Relaxed surfaces of Ir2BSn (P-62m)

Miller indices refer to the conventional cell with roughly a = 5.6 Å, c = 13.0 Å. A slab's termination, or an adsorbate's site, needn't be the most stable one. Unless it was free, the lattice is the bulk crystal's, which may come from another functional.

A (0001) slab (12 B, 24 Ir and 12 Sn atoms), relaxed in r2SCAN:
48
Lattice="5.6107 0 0 0 9.7181 0 0 0 27.5306" pbc="T T F"
Sn 0.016 6.438 7.224
Sn 2.822 8.139 7.224
Sn 5.59 0.22 8.676
Sn 2.785 4.639 8.676
Ir 4.166 2.321 9.443
Ir 1.361 2.538 9.443
Ir 5.315 4.908 9.475
Ir 1.679 6.93 9.487
Ir 4.484 7.647 9.487
Ir 2.51 9.67 9.475
B 2.74 1.606 10.704
B 5.546 3.253 10.704
B 0.044 6.487 10.78
B 2.849 8.09 10.78
Sn 2.83 4.879 11.961
Sn 0.025 9.698 11.961
Ir 2.597 -0.001 12.338
Ir 4.334 2.228 12.293
Ir 1.529 2.631 12.293
Ir 5.403 4.86 12.338
Ir 1.539 7.082 12.37
Ir 4.345 7.495 12.37
B 2.813 1.624 13.734
B 0.007 3.235 13.734
B 0.007 6.483 13.797
B 2.813 8.094 13.797
Ir 2.597 0.001 15.192
Ir 4.345 2.223 15.16
Ir 1.539 2.636 15.16
Ir 5.403 4.858 15.192
Ir 1.529 7.087 15.237
Ir 4.334 7.49 15.237
Sn 0.025 0.02 15.57
Sn 2.83 4.839 15.57
B 2.849 1.628 16.75
B 0.044 3.231 16.75
B 5.546 6.465 16.827
B 2.74 8.112 16.827
Ir 4.484 2.071 18.043
Ir 1.679 2.788 18.043
Ir 2.51 0.049 18.056
Ir 5.315 4.811 18.056
Ir 1.361 7.18 18.088
Ir 4.166 7.397 18.088
Sn 2.785 5.079 18.854
Sn 5.59 9.498 18.854
Sn 2.822 1.579 20.307
Sn 0.016 3.28 20.307

A (0001) slab with H added as an adsorbate (24 B, 1 H, 48 Ir and 24 Sn atoms), relaxed in r2SCAN with the first 52 atoms held:
97
Lattice="5.6107 9.7181 0 -5.6107 9.7181 0 0 0 27.5306" pbc="T T F"
Sn 0.016 6.438 5.974
Sn -2.789 8.139 5.974
Sn 2.822 8.139 5.974
Sn 0.016 16.156 5.974
Sn -0.021 0.22 7.426
Sn -0.021 9.939 7.426
Sn -2.826 14.357 7.426
Sn 2.785 14.357 7.426
Ir 1.361 2.538 8.193
Ir -0.295 4.908 8.225
Ir -3.932 6.93 8.237
Ir 1.679 6.93 8.237
Ir -1.127 7.647 8.237
Ir -3.101 9.67 8.225
Ir 2.51 9.67 8.225
Ir -1.444 12.039 8.193
Ir 4.166 12.039 8.193
Ir 1.361 12.256 8.193
Ir -0.295 14.626 8.225
Ir -1.127 17.365 8.237
B -0.065 3.253 9.454
B 0.044 6.487 9.53
B -2.762 8.09 9.53
B 2.849 8.09 9.53
B -2.87 11.324 9.454
B 2.74 11.324 9.454
B -0.065 12.971 9.454
B 0.044 16.205 9.53
Sn -2.78 4.879 10.711
Sn -5.586 9.698 10.711
Sn 0.025 9.698 10.711
Sn -2.78 14.597 10.711
Ir -1.277 2.228 11.043
Ir -1.277 11.946 11.043
Ir -4.082 12.349 11.043
Ir 1.529 12.349 11.043
Ir -0.208 4.86 11.088
Ir -4.072 7.082 11.12
Ir 1.539 7.082 11.12
Ir -1.266 7.495 11.12
Ir -3.013 9.717 11.088
Ir 2.597 9.717 11.088
Ir -0.208 14.578 11.088
Ir -1.266 17.213 11.12
B 0.007 3.235 12.484
B 0.007 6.483 12.547
B -2.798 8.094 12.547
B 2.813 8.094 12.547
B -2.798 11.342 12.484
B 2.813 11.342 12.484
B 0.007 12.953 12.484
B 0.007 16.201 12.547
Ir -1.27 2.229 13.91
Ir -0.21 4.86 13.95
Ir 2.592 9.726 13.929
Ir -1.265 11.937 13.924
Ir -4.076 12.348 13.919
Ir 1.535 12.356 13.901
Ir -0.207 14.579 13.943
Ir -4.081 7.086 13.984
Ir 1.526 7.095 13.985
Ir -1.278 7.488 13.982
Ir -3.014 9.718 13.954
Ir -1.279 17.211 14.007
Sn -5.597 9.731 14.22
Sn -2.781 14.564 14.241
Sn -2.789 4.839 14.321
Sn 0.033 9.732 14.324
B 0.043 3.211 15.509
B -2.754 11.324 15.516
B 2.829 11.351 15.487
B 0.016 12.969 15.502
B -0.039 6.431 15.573
B -2.852 8.1 15.573
B 2.79 8.103 15.575
B -0.098 16.223 15.592
Ir -1.162 2.063 16.795
Ir -0.263 4.784 16.823
Ir 1.378 7.165 16.83
Ir -1.417 7.358 16.823
Ir -3.024 9.735 16.845
Ir 2.419 9.775 16.77
Ir -1.145 11.827 16.819
Ir -3.963 12.428 16.816
Ir 1.657 12.518 16.776
Ir -0.292 14.549 16.817
Ir 1.408 16.877 16.829
Ir 4.206 7.487 16.918
Sn 2.771 5.019 17.483
Sn 0.054 19.281 17.518
Sn -2.803 5.053 17.602
Sn -0.077 9.502 17.596
H 4.077 7.409 18.516
Sn 2.771 11.274 19.03
Sn -0.006 3.249 19.074
Sn -2.782 11.306 19.094
Sn 0.019 13.021 19.067

A (0001) slab with H added as an adsorbate (24 B, 1 H, 48 Ir and 24 Sn atoms), relaxed in r2SCAN with the first 52 atoms held:
97
Lattice="5.6107 9.7181 0 -5.6107 9.7181 0 0 0 27.5306" pbc="T T F"
Sn 0.016 6.438 5.974
Sn -2.789 8.139 5.974
Sn 2.822 8.139 5.974
Sn 0.016 16.156 5.974
Sn -0.021 0.22 7.426
Sn -0.021 9.939 7.426
Sn -2.826 14.357 7.426
Sn 2.785 14.357 7.426
Ir 1.361 2.538 8.193
Ir -0.295 4.908 8.225
Ir -3.932 6.93 8.237
Ir 1.679 6.93 8.237
Ir -1.127 7.647 8.237
Ir -3.101 9.67 8.225
Ir 2.51 9.67 8.225
Ir -1.444 12.039 8.193
Ir 4.166 12.039 8.193
Ir 1.361 12.256 8.193
Ir -0.295 14.626 8.225
Ir -1.127 17.365 8.237
B -0.065 3.253 9.454
B 0.044 6.487 9.53
B -2.762 8.09 9.53
B 2.849 8.09 9.53
B -2.87 11.324 9.454
B 2.74 11.324 9.454
B -0.065 12.971 9.454
B 0.044 16.205 9.53
Sn -2.78 4.879 10.711
Sn -5.586 9.698 10.711
Sn 0.025 9.698 10.711
Sn -2.78 14.597 10.711
Ir -1.277 2.228 11.043
Ir -1.277 11.946 11.043
Ir -4.082 12.349 11.043
Ir 1.529 12.349 11.043
Ir -0.208 4.86 11.088
Ir -4.072 7.082 11.12
Ir 1.539 7.082 11.12
Ir -1.266 7.495 11.12
Ir -3.013 9.717 11.088
Ir 2.597 9.717 11.088
Ir -0.208 14.578 11.088
Ir -1.266 17.213 11.12
B 0.007 3.235 12.484
B 0.007 6.483 12.547
B -2.798 8.094 12.547
B 2.813 8.094 12.547
B -2.798 11.342 12.484
B 2.813 11.342 12.484
B 0.007 12.953 12.484
B 0.007 16.201 12.547
Ir -1.271 2.232 13.922
Ir -3.015 9.716 13.941
Ir 2.601 9.724 13.947
Ir -1.267 11.938 13.906
Ir -4.074 12.351 13.915
Ir 1.537 12.357 13.922
Ir -0.205 4.862 13.957
Ir -4.084 7.085 14.005
Ir 1.526 7.098 13.979
Ir -1.279 7.49 13.991
Ir -0.217 14.571 13.966
Ir -1.276 17.207 13.982
Sn -2.79 14.567 14.215
Sn -2.785 4.844 14.256
Sn -5.589 9.738 14.251
Sn 0.025 9.735 14.257
B 0.062 3.226 15.51
B -2.761 11.316 15.496
B 2.849 11.374 15.519
B 0.058 12.947 15.511
B -0.052 6.463 15.58
B -2.85 8.072 15.584
B 2.751 8.151 15.568
B -0.05 16.188 15.566
Ir -1.132 2.112 16.819
Ir -0.158 4.814 16.832
Ir 1.385 7.213 16.823
Ir 4.167 7.422 16.821
Ir -3.082 9.722 16.807
Ir 2.531 9.795 16.824
Ir -1.143 11.807 16.787
Ir -3.934 12.431 16.808
Ir 1.672 12.535 16.832
Ir -1.415 7.385 16.852
Ir -0.342 14.542 16.861
Ir 1.366 16.841 16.896
Sn -0.011 19.247 17.541
Sn -2.672 5.027 17.56
Sn 2.716 5.05 17.556
Sn -0.01 9.521 17.563
H 0.465 15.566 17.989
Sn 0.058 3.253 19.099
Sn -2.799 11.235 19.071
Sn 2.86 11.283 19.088
Sn -0.023 12.928 19.074

A (0001) slab with S added as an adsorbate (24 B, 48 Ir, 1 S and 24 Sn atoms), relaxed in r2SCAN with the first 52 atoms held:
97
Lattice="5.6107 9.7181 0 -5.6107 9.7181 0 0 0 27.5306" pbc="T T F"
Sn 0.016 6.438 5.974
Sn -2.789 8.139 5.974
Sn 2.822 8.139 5.974
Sn 0.016 16.156 5.974
Sn -0.021 0.22 7.426
Sn -0.021 9.939 7.426
Sn -2.826 14.357 7.426
Sn 2.785 14.357 7.426
Ir 1.361 2.538 8.193
Ir -0.295 4.908 8.225
Ir -3.932 6.93 8.237
Ir 1.679 6.93 8.237
Ir -1.127 7.647 8.237
Ir -3.101 9.67 8.225
Ir 2.51 9.67 8.225
Ir -1.444 12.039 8.193
Ir 4.166 12.039 8.193
Ir 1.361 12.256 8.193
Ir -0.295 14.626 8.225
Ir -1.127 17.365 8.237
B -0.065 3.253 9.454
B 0.044 6.487 9.53
B -2.762 8.09 9.53
B 2.849 8.09 9.53
B -2.87 11.324 9.454
B 2.74 11.324 9.454
B -0.065 12.971 9.454
B 0.044 16.205 9.53
Sn -2.78 4.879 10.711
Sn -5.586 9.698 10.711
Sn 0.025 9.698 10.711
Sn -2.78 14.597 10.711
Ir -1.277 2.228 11.043
Ir -1.277 11.946 11.043
Ir -4.082 12.349 11.043
Ir 1.529 12.349 11.043
Ir -0.208 4.86 11.088
Ir -4.072 7.082 11.12
Ir 1.539 7.082 11.12
Ir -1.266 7.495 11.12
Ir -3.013 9.717 11.088
Ir 2.597 9.717 11.088
Ir -0.208 14.578 11.088
Ir -1.266 17.213 11.12
B 0.007 3.235 12.484
B 0.007 6.483 12.547
B -2.798 8.094 12.547
B 2.813 8.094 12.547
B -2.798 11.342 12.484
B 2.813 11.342 12.484
B 0.007 12.953 12.484
B 0.007 16.201 12.547
Ir -1.276 2.239 13.921
Ir -1.281 11.933 13.933
Ir 1.524 12.339 13.921
Ir -4.079 12.356 13.928
Ir -0.217 14.564 13.947
Ir -0.208 4.869 13.956
Ir 1.529 7.089 13.984
Ir -1.27 7.496 13.997
Ir -3.047 9.729 13.984
Ir 2.599 9.715 13.958
Ir 1.515 16.792 13.991
Ir -1.281 17.189 13.983
Sn -2.787 4.84 14.141
Sn 0.019 9.731 14.165
Sn 5.603 9.726 14.18
Sn -2.785 14.565 14.227
B 0.047 3.276 15.519
B -2.823 8.113 15.489
B -2.766 11.342 15.539
B 2.849 11.349 15.506
B 0.005 12.933 15.516
B -0.048 6.496 15.585
B 2.803 8.11 15.577
B 0.017 16.157 15.591
Ir -1.183 2.196 16.813
Ir -4.09 7.127 16.844
Ir 1.445 7.185 16.827
Ir 4.249 7.389 16.833
Ir 2.628 9.756 16.835
Ir -3.984 12.441 16.836
Ir 1.603 12.417 16.812
Ir -0.312 14.503 16.825
Ir -0.236 4.861 16.854
Ir -1.38 7.548 16.859
Ir -3.126 9.708 16.907
Ir -1.18 11.799 16.869
Sn -2.78 4.916 17.407
Sn 0.127 9.614 17.509
Sn 5.493 9.604 17.471
Sn 2.774 5.029 17.556
S -2.822 8.062 18.679
Sn -0.028 3.334 19.128
Sn 2.817 11.306 19.108
Sn -2.794 11.426 19.139
Sn 0.073 13.08 19.112

A (0001) slab with S added as an adsorbate (24 B, 48 Ir, 1 S and 24 Sn atoms), relaxed in r2SCAN with the first 52 atoms held:
97
Lattice="5.6107 9.7181 0 -5.6107 9.7181 0 0 0 27.5306" pbc="T T F"
Sn 0.016 6.438 5.974
Sn -2.789 8.139 5.974
Sn 2.822 8.139 5.974
Sn 0.016 16.156 5.974
Sn -0.021 0.22 7.426
Sn -0.021 9.939 7.426
Sn -2.826 14.357 7.426
Sn 2.785 14.357 7.426
Ir 1.361 2.538 8.193
Ir -0.295 4.908 8.225
Ir -3.932 6.93 8.237
Ir 1.679 6.93 8.237
Ir -1.127 7.647 8.237
Ir -3.101 9.67 8.225
Ir 2.51 9.67 8.225
Ir -1.444 12.039 8.193
Ir 4.166 12.039 8.193
Ir 1.361 12.256 8.193
Ir -0.295 14.626 8.225
Ir -1.127 17.365 8.237
B -0.065 3.253 9.454
B 0.044 6.487 9.53
B -2.762 8.09 9.53
B 2.849 8.09 9.53
B -2.87 11.324 9.454
B 2.74 11.324 9.454
B -0.065 12.971 9.454
B 0.044 16.205 9.53
Sn -2.78 4.879 10.711
Sn -5.586 9.698 10.711
Sn 0.025 9.698 10.711
Sn -2.78 14.597 10.711
Ir -1.277 2.228 11.043
Ir -1.277 11.946 11.043
Ir -4.082 12.349 11.043
Ir 1.529 12.349 11.043
Ir -0.208 4.86 11.088
Ir -4.072 7.082 11.12
Ir 1.539 7.082 11.12
Ir -1.266 7.495 11.12
Ir -3.013 9.717 11.088
Ir 2.597 9.717 11.088
Ir -0.208 14.578 11.088
Ir -1.266 17.213 11.12
B 0.007 3.235 12.484
B 0.007 6.483 12.547
B -2.798 8.094 12.547
B 2.813 8.094 12.547
B -2.798 11.342 12.484
B 2.813 11.342 12.484
B 0.007 12.953 12.484
B 0.007 16.201 12.547
Ir -1.274 2.228 13.94
Ir -3.013 9.708 13.949
Ir 2.584 9.721 13.947
Ir -1.272 11.938 13.91
Ir -4.077 12.345 13.937
Ir 1.529 12.35 13.896
Ir -0.213 14.573 13.922
Ir -0.206 4.854 13.956
Ir -4.07 7.067 14.02
Ir 1.526 7.089 13.981
Ir -1.275 7.485 13.98
Ir 4.319 7.481 13.986
Sn -5.594 9.711 14.144
Sn -2.784 4.822 14.297
Sn 0.017 9.734 14.321
Sn -2.778 14.558 14.304
B 0.048 3.244 15.53
B -2.79 11.33 15.511
B 2.843 11.379 15.505
B 0.015 12.951 15.474
B -0.023 16.199 15.532
B -0.023 6.474 15.566
B -2.902 8.073 15.591
B 2.806 8.174 15.575
Ir -0.207 4.853 16.846
Ir 1.405 7.234 16.816
Ir -1.391 7.412 16.815
Ir 4.272 7.466 16.828
Ir -3.026 9.738 16.83
Ir 2.487 9.831 16.817
Ir -1.149 11.807 16.786
Ir -3.967 12.442 16.845
Ir 1.641 12.564 16.777
Ir -0.383 14.532 16.759
Ir -1.209 2.213 16.861
Ir 1.364 16.842 16.93
Sn -5.584 9.739 17.435
Sn -2.743 5.058 17.585
Sn 2.717 5.065 17.551
Sn -0.023 9.531 17.644
S 0.014 17.364 18.829
Sn -0.047 13.034 19.025
Sn 0.025 3.333 19.136
Sn -2.752 11.279 19.098
Sn 2.75 11.359 19.08
